Relaxed structures: Pnma Mg2SiO4(101) on R-3m B6As(01-12)

1 cell of Mg2SiO4(101) on 2 of B6As(01-12), with [010] along [2-1-10]; the film is strained by +3.2% and −4.9% in the plane and +0.8% along its normal. The learned potential PET-MAD placed the film on the substrate, for up to three pairs of terminations. DFT then relaxed up to 6 Å on each side of the interface, with the rest of the substrate held and the rest of the film rigid, and the same atoms of each slab alone.

The interface (20 As, 120 B, 40 Mg, 80 O and 20 Si atoms), relaxed in r2SCAN+rVV10:
280
Lattice="0 6.13 0 -10.6216 0 0 0 0 53.76" pbc="T T F"
B -6.945 3.069 6.651
B -1.634 3.069 6.651
B -5.553 2.263 6.755
B -0.242 2.263 6.755
B -5.552 3.874 6.758
B -0.242 3.874 6.758
As -8.076 6.129 6.815
As -2.765 6.129 6.815
B -7.005 1.594 7.508
B -1.694 1.594 7.508
B -7.004 4.538 7.512
B -1.693 4.538 7.512
B -9.706 3.068 7.832
B -4.395 3.068 7.832
B -7.994 3.066 8.014
B -2.683 3.066 8.014
B -5.413 1.631 8.324
B -0.102 1.631 8.324
B -5.414 4.504 8.327
B -0.103 4.504 8.327
As -9.653 0.002 8.665
As -4.343 0.002 8.665
B -6.888 2.108 9.234
B -1.577 2.108 9.234
B -6.89 4.021 9.237
B -1.58 4.021 9.237
B -5.394 3.066 9.322
B -0.084 3.066 9.322
B -8.758 0 10.441
B -3.447 0 10.441
B -7.274 0.954 10.509
B -1.963 0.954 10.509
B -7.275 5.176 10.51
B -1.964 5.176 10.51
As -9.727 3.064 11.063
As -4.416 3.064 11.063
B -8.738 1.383 11.474
B -3.427 1.383 11.474
B -8.738 4.747 11.474
B -3.427 4.747 11.474
B -6.177 0 11.727
B -0.866 0 11.727
B -9.739 0 11.969
B -4.428 0 11.969
B -7.178 1.383 12.222
B -1.868 1.383 12.222
B -7.178 4.747 12.222
B -1.868 4.747 12.222
As -6.193 3.065 12.644
As -0.882 3.065 12.644
B -8.643 0.949 13.195
B -3.332 0.949 13.195
B -8.643 5.18 13.195
B -3.332 5.18 13.195
B -7.142 0 13.26
B -1.831 0 13.26
B -10.547 3.065 14.394
B -5.237 3.065 14.394
B -9.046 2.115 14.459
B -3.735 2.115 14.459
B -9.046 4.014 14.459
B -3.735 4.014 14.459
As -6.185 0 15.01
As -0.875 0 15.01
B -10.511 1.682 15.432
B -5.2 1.682 15.432
B -10.511 4.448 15.432
B -5.2 4.448 15.432
B -7.95 3.065 15.685
B -2.639 3.065 15.685
B -6.201 3.065 15.927
B -0.89 3.065 15.927
B -8.951 1.682 16.18
B -3.641 1.682 16.18
B -8.951 4.448 16.18
B -3.641 4.448 16.18
As -7.966 0 16.602
As -2.655 0 16.602
B -10.416 2.115 17.154
B -5.105 2.115 17.154
B -8.914 3.065 17.218
B -3.604 3.065 17.218
B -10.416 4.014 17.154
B -5.105 4.014 17.154
B -7.01 0 18.353
B -1.699 0 18.353
B -5.508 0.949 18.417
B -0.198 0.949 18.417
B -5.508 5.18 18.417
B -0.198 5.18 18.417
As -7.958 3.065 18.969
As -2.648 3.065 18.969
B -6.973 1.383 19.39
B -1.662 1.383 19.39
B -6.973 4.747 19.39
B -1.662 4.747 19.39
B -9.723 0 19.643
B -4.412 0 19.643
B -7.974 0 19.886
B -2.663 0 19.886
B -5.414 1.383 20.138
B -0.103 1.383 20.138
B -5.414 4.747 20.138
B -0.103 4.747 20.138
As -9.744 3.059 20.552
As -4.424 3.068 20.578
B -6.879 0.94 21.087
B -1.578 0.947 21.129
B -6.883 5.181 21.1
B -1.562 5.178 21.101
B -5.376 0.007 21.174
B -0.069 6.129 21.179
B -7.266 2.096 22.317
B -8.779 3.019 22.296
B -3.458 3.107 22.348
B -7.29 3.998 22.332
B -1.984 2.118 22.431
B -1.951 4.036 22.373
As -4.436 0.059 22.945
As -9.756 6.098 22.943
B -8.697 1.607 23.312
B -8.754 4.405 23.323
B -3.38 4.552 23.326
B -3.462 1.736 23.457
B -6.168 3.08 23.53
B -0.871 3.065 23.623
B -9.729 2.993 23.829
B -4.429 3.172 23.832
B -7.1 1.646 24.002
B -7.175 4.432 24.023
B -1.799 4.547 24.049
B -1.888 1.721 24.189
As -6.156 6.125 24.581
As -0.8 0.064 24.659
B -8.491 2.024 25.013
B -8.549 3.834 24.976
B -3.175 4.151 25.047
B -7.043 3.002 25.062
B -3.36 2.416 25.165
B -1.777 3.169 25.154
Mg -5.435 4.215 26.01
O -8.56 1.107 26.236
O -8.866 4.539 26.173
O -3.569 4.979 26.281
Mg -0.243 4.176 26.475
O -3.79 2.069 26.584
Si -8.888 5.875 27.127
Mg -1.811 2.133 27.231
Mg -7.27 2.32 27.253
O -10.557 2.511 27.465
O -10.399 5.732 27.576
O -5.844 1.014 27.837
O -5.676 3.602 27.826
Si -2.986 5.243 27.831
Si -4.795 2.21 27.936
O -2.172 0.478 28.195
O -2.025 4.004 28.267
O -7.989 5.659 28.504
Si -9.958 2.47 28.907
O -8.302 2.468 28.897
Mg -5.973 5.438 28.878
O -4.027 5.303 29.117
Mg -0.553 5.522 29.258
O -4.086 2.277 29.405
O -10.293 1.161 29.84
O -10.267 3.774 29.852
Mg -2.978 3.83 30.14
Mg -3.051 0.76 30.155
Mg -8.285 0.866 30.173
Mg -8.318 3.95 30.246
O -6.31 0.604 30.694
O -6.337 4.142 30.667
O -1.806 5.428 30.84
O -1.974 2.356 31.151
Mg -5.454 2.369 31.307
Mg -0.051 2.377 31.515
O -8.617 2.38 31.608
O -8.299 5.448 31.612
Si -6.654 5.435 31.627
O -3.891 1.053 32.102
O -3.904 3.694 32.104
Si -1.071 5.432 32.281
Si -2.995 2.375 32.443
O -0.174 0.624 32.622
O -0.161 4.113 32.619
Si -8.033 2.372 33.096
O -6.388 2.359 33.112
O -6.065 5.428 33.132
Mg -4.018 5.435 33.262
Mg -9.238 5.442 33.391
O -2.093 5.435 33.579
O -2.319 2.368 33.908
O -8.359 1.068 34.031
O -8.373 3.676 34.028
Mg -6.387 0.839 34.524
Mg -1.078 0.838 34.525
Mg -6.388 3.904 34.525
Mg -1.075 3.904 34.524
O -4.416 0.61 35.018
O -4.403 4.131 35.022
O -10.457 5.441 35.141
O -0.061 2.37 35.47
Mg -3.536 2.367 35.658
Mg -8.758 2.37 35.787
O -6.711 2.378 35.917
O -6.387 5.448 35.937
Si -4.742 5.435 35.953
O -1.98 1.053 36.428
O -1.992 3.694 36.429
Si -9.781 5.432 36.607
Si -1.083 2.375 36.768
O -8.884 0.624 36.948
O -8.871 4.113 36.945
Si -6.121 2.372 37.421
O -4.476 2.359 37.437
O -4.153 5.428 37.457
Mg -2.106 5.435 37.588
Mg -7.327 5.442 37.716
O -0.181 5.435 37.904
O -0.407 2.368 38.233
O -6.447 1.068 38.356
O -6.461 3.676 38.353
Mg -4.475 0.839 38.849
Mg -9.785 3.904 38.849
Mg -9.788 0.838 38.85
Mg -4.476 3.904 38.85
O -2.504 0.61 39.344
O -2.491 4.131 39.347
O -8.545 5.441 39.467
O -8.771 2.37 39.795
Mg -1.624 2.367 39.984
Mg -6.846 2.37 40.113
O -4.799 2.378 40.242
O -4.475 5.448 40.263
Si -2.831 5.435 40.278
O -0.068 1.053 40.753
O -0.08 3.694 40.754
Si -7.869 5.432 40.932
Si -9.793 2.375 41.093
O -6.972 0.624 41.273
O -6.959 4.113 41.27
Si -4.209 2.372 41.747
O -2.564 2.359 41.763
O -2.241 5.428 41.783
Mg -0.194 5.435 41.913
Mg -5.406 5.446 42.063
O -8.89 5.426 42.221
O -9.093 2.37 42.537
O -4.543 1.073 42.688
O -4.54 3.684 42.66
Mg -7.849 3.876 43.143
Mg -7.868 0.858 43.162
Mg -2.546 0.868 43.212
Mg -2.566 3.887 43.203
O -0.541 0.587 43.62
O -0.567 4.095 43.638
O -6.697 5.443 43.848
O -6.837 2.358 44.147
Mg -10.383 2.358 44.349
Mg -4.899 2.414 44.459
Si -0.858 5.409 44.556
O -2.494 5.453 44.554
O -2.87 2.393 44.659
O -8.821 1.099 45.042
O -8.799 3.685 44.994
Si -5.977 5.378 45.308
Si -7.892 2.403 45.428
O -5.001 4.139 45.497
O -5.033 0.589 45.631
Mg -8.82 5.422 45.827
O -0.146 5.421 46.015
O -0.687 2.276 46.141
Si -2.327 2.483 46.24
Mg -3.481 5.383 46.22
O -7.042 5.553 46.56
O -7.331 2.422 46.91
O -2.717 1.034 47.045
O -2.719 3.806 47.026
Mg -0.849 0.641 47.107
Mg -6.133 1.048 47.157

The strained slab of Pnma Mg2SiO4(101) alone (40 Mg, 80 O and 20 Si atoms), relaxed in r2SCAN+rVV10:
140
Lattice="0 6.13 0 -10.6216 0 0 0 0 34.56" pbc="T T F"
Mg -4.733 4.138 6.805
O -8.15 0.747 6.922
Mg -10.016 3.721 6.862
O -8.15 4.109 6.918
O -3.52 5.5 7.042
O -3.816 2.506 7.383
Si -8.539 5.56 7.722
Mg -7.385 2.317 7.751
O -10.178 5.349 7.824
O -0.095 2.37 7.955
Mg -2.046 2.369 8.149
O -5.83 3.664 8.323
O -5.857 1.08 8.45
Si -2.969 5.481 8.534
Si -4.884 2.32 8.639
O -2.042 4.177 8.915
O -2.064 0.633 8.97
O -7.995 5.473 9.302
Si -10.006 2.351 9.417
O -8.367 2.398 9.415
Mg -5.968 5.49 9.513
Mg -0.481 5.432 9.621
O -4.027 5.435 9.809
O -4.163 2.386 10.099
O -10.295 1.037 10.33
O -10.325 3.662 10.345
Mg -8.298 0.836 10.772
Mg -3.01 0.82 10.828
Mg -8.329 3.947 10.759
Mg -3.003 3.934 10.806
O -6.315 0.619 11.296
O -6.33 4.141 11.27
O -1.77 5.437 11.424
O -1.973 2.381 11.741
Mg -5.459 2.383 11.911
Mg -0.047 2.376 12.089
O -8.623 2.378 12.187
Si -6.654 5.44 12.219
O -8.299 5.452 12.204
O -3.891 1.058 12.694
O -3.904 3.699 12.695
Si -1.071 5.436 12.873
Si -2.995 2.38 13.035
O -0.174 0.629 13.214
O -0.161 4.118 13.211
Si -8.033 2.377 13.688
O -6.388 2.364 13.704
O -6.065 5.433 13.724
Mg -4.018 5.44 13.854
Mg -9.238 5.446 13.982
O -2.093 5.44 14.171
O -2.319 2.373 14.5
O -8.359 1.072 14.623
O -8.373 3.681 14.62
Mg -6.387 0.844 15.116
Mg -1.078 0.843 15.117
Mg -6.388 3.908 15.117
Mg -1.075 3.908 15.116
O -4.416 0.614 15.61
O -4.403 4.135 15.613
O -10.457 5.445 15.733
O -0.061 2.375 16.061
Mg -3.536 2.372 16.25
Mg -8.758 2.375 16.379
O -6.711 2.383 16.509
Si -4.742 5.44 16.545
O -6.387 5.452 16.529
O -1.98 1.058 17.02
O -1.992 3.699 17.021
Si -9.781 5.436 17.199
Si -1.083 2.38 17.36
O -8.884 0.629 17.54
O -8.871 4.118 17.537
Si -6.121 2.377 18.013
O -4.476 2.364 18.029
O -4.153 5.433 18.049
Mg -2.106 5.44 18.18
Mg -7.327 5.446 18.308
O -0.181 5.44 18.496
O -0.407 2.373 18.825
O -6.447 1.072 18.948
O -6.461 3.681 18.945
Mg -9.788 0.843 19.442
Mg -4.475 0.844 19.441
Mg -9.785 3.908 19.441
Mg -4.476 3.908 19.442
O -2.504 0.614 19.936
O -2.491 4.135 19.939
O -8.545 5.445 20.058
O -8.771 2.375 20.387
Mg -1.624 2.372 20.576
Mg -6.846 2.375 20.704
O -4.799 2.383 20.834
Si -2.831 5.44 20.87
O -4.475 5.452 20.854
O -0.068 1.058 21.345
O -0.08 3.699 21.346
Si -7.869 5.436 21.524
Si -9.793 2.38 21.686
O -6.972 0.629 21.865
O -6.959 4.118 21.862
Si -4.209 2.377 22.339
O -2.564 2.364 22.355
O -2.241 5.433 22.375
Mg -0.194 5.44 22.505
Mg -5.406 5.451 22.655
O -8.89 5.431 22.813
O -9.093 2.375 23.129
O -4.543 1.077 23.28
O -4.54 3.689 23.252
Mg -7.849 3.88 23.735
Mg -7.868 0.863 23.754
Mg -2.546 0.873 23.803
Mg -2.566 3.892 23.795
O -0.541 0.592 24.212
O -0.567 4.1 24.23
O -6.697 5.448 24.44
O -6.837 2.363 24.739
Mg -10.383 2.363 24.942
Mg -4.899 2.419 25.051
Si -0.858 5.413 25.147
O -2.494 5.458 25.146
O -2.87 2.398 25.251
O -8.821 1.104 25.634
O -8.799 3.69 25.586
Si -5.977 5.382 25.9
Si -7.892 2.408 26.02
O -5.001 4.144 26.089
O -5.033 0.594 26.223
Mg -8.82 5.426 26.419
O -0.146 5.425 26.607
O -0.687 2.281 26.733
Si -2.327 2.487 26.832
Mg -3.481 5.387 26.812
O -7.042 5.558 27.152
O -7.331 2.427 27.502
O -2.717 1.039 27.637
O -2.719 3.811 27.618
Mg -0.849 0.646 27.699
Mg -6.133 1.053 27.749
